Relaxed crystal structures

BaLaSiN3 (Cmce), relaxed in r2SCAN:
{"group": "Cmce", "cell": {"a": 5.577, "b": 11.236, "c": 12.149}, "sites": [["Ba", "8f", 0, 0.4581, 0.1457], ["La", "8f", 0, 0.1505, 0.0753], ["Si", "8f", 0, 0.7706, 0.1664], ["N", "8e", 0.25, 0.7374, 0.25], ["N", "8f", 0, 0.9212, 0.1233], ["N", "8f", 0, 0.6784, 0.0515]]}

BaCaNI (R3m), relaxed in r2SCAN:
{"group": "R3m", "cell": {"a": 3.981, "c": 23.593}, "sites": [["N", "3a", 0, 0, 0], ["Ca", "3a", 0, 0, 0.7177], ["I", "3a", 0, 0, 0.483], ["Ba", "3a", 0, 0, 0.2714]]}

K2BaCaH6 (P21/c), relaxed in r2SCAN:
{"group": "P2_1/n", "cell": {"a": 6.533, "b": 6.755, "c": 9.311, "beta": 90.02}, "sites": [["Ca", "2a", 0, 0, 0], ["Ba", "2d", 0, 0, 0.5], ["K", "4e", 0.5111, 0.9556, 0.2443], ["H", "4e", 0.1063, 0.0601, 0.2309], ["H", "4e", 0.7149, 0.1821, 0.0471], ["H", "4e", 0.1803, 0.2786, 0.9333]]}

BaCa2H6 (P4/nmm), relaxed in r2SCAN:
{"group": "P4/nmm", "origin": 1, "cell": {"a": 3.892, "c": 17.712}, "sites": [["Ba", "2c", 0, 0.5, 0.3977], ["Ca", "2c", 0, 0.5, 0.076], ["Ca", "2c", 0, 0.5, 0.7721], ["H", "2a", 0, 0, 0], ["H", "4f", 0, 0, 0.1521], ["H", "4f", 0, 0, 0.3038], ["H", "2c", 0, 0.5, 0.5567]]}

BaCa2H5F (P4/nmm), relaxed in r2SCAN:
{"group": "P4/nmm", "origin": 1, "cell": {"a": 3.859, "c": 17.691}, "sites": [["Ba", "2c", 0, 0.5, 0.4007], ["Ca", "2c", 0, 0.5, 0.0763], ["Ca", "2c", 0, 0.5, 0.7712], ["H", "2a", 0, 0, 0], ["H", "4f", 0, 0, 0.1526], ["H", "4f", 0, 0, 0.3051], ["F", "2c", 0, 0.5, 0.5544]]}

BaCaH4 (P4/nmm), relaxed in r2SCAN:
{"group": "P4/nmm", "origin": 1, "cell": {"a": 3.928, "c": 12.277}, "sites": [["Ba", "2c", 0, 0.5, 0.6472], ["Ca", "2c", 0, 0.5, 0.1093], ["H", "2a", 0, 0, 0], ["H", "4f", 0, 0, 0.2183], ["H", "2c", 0, 0.5, 0.4181]]}

BaCaH4 (P4/nmm), relaxed in HSEsol:
{"group": "P4/nmm", "origin": 1, "cell": {"a": 3.892, "c": 12.117}, "sites": [["Ba", "2c", 0, 0.5, 0.6462], ["Ca", "2c", 0, 0.5, 0.1098], ["H", "2a", 0, 0, 0], ["H", "4f", 0, 0, 0.2195], ["H", "2c", 0, 0.5, 0.4168]]}

BaCaH4 (P21/m), relaxed in r2SCAN:
{"group": "P2_1/m", "cell": {"a": 6.323, "b": 3.928, "c": 7.296, "beta": 92.84}, "sites": [["Ca", "2e", 0.2292, 0.25, 0.0898], ["Ba", "2e", 0.7431, 0.25, 0.3833], ["H", "2e", 0.3298, 0.25, 0.3927], ["H", "2e", 0.8665, 0.25, 0.0542], ["H", "2e", 0.9821, 0.25, 0.7035], ["H", "2e", 0.4725, 0.25, 0.8414]]}

BaCaH4 (P-1), relaxed in r2SCAN:
{"group": "P-1", "cell": {"a": 6.221, "b": 4.246, "c": 6.976, "alpha": 96.92, "beta": 93.23, "gamma": 93.66}, "sites": [["Ca", "2i", 0.2206, 0.3449, 0.0645], ["Ba", "2i", 0.7394, 0.2179, 0.399], ["H", "2i", 0.3008, 0.242, 0.3761], ["H", "2i", 0.8439, 0.1846, 0.0497], ["H", "2i", 1.0139, 0.3217, 0.7268], ["H", "2i", 0.459, 0.336, 0.8081]]}

BaCaH4 (P21/c), relaxed in r2SCAN:
{"group": "P2_1/n", "cell": {"a": 8.009, "b": 7.452, "c": 6.126, "beta": 91.28}, "sites": [["Ca", "4e", 0.1212, 0.0771, 0.2557], ["Ba", "4e", 0.625, 0.1121, 0.2478], ["H", "4e", 0.1387, 0.3989, 0.2853], ["H", "4e", 0.6184, 0.433, 0.3875], ["H", "4e", 0.1668, 0.6764, 0.9954], ["H", "4e", 0.5874, 0.6671, 0.9991]]}
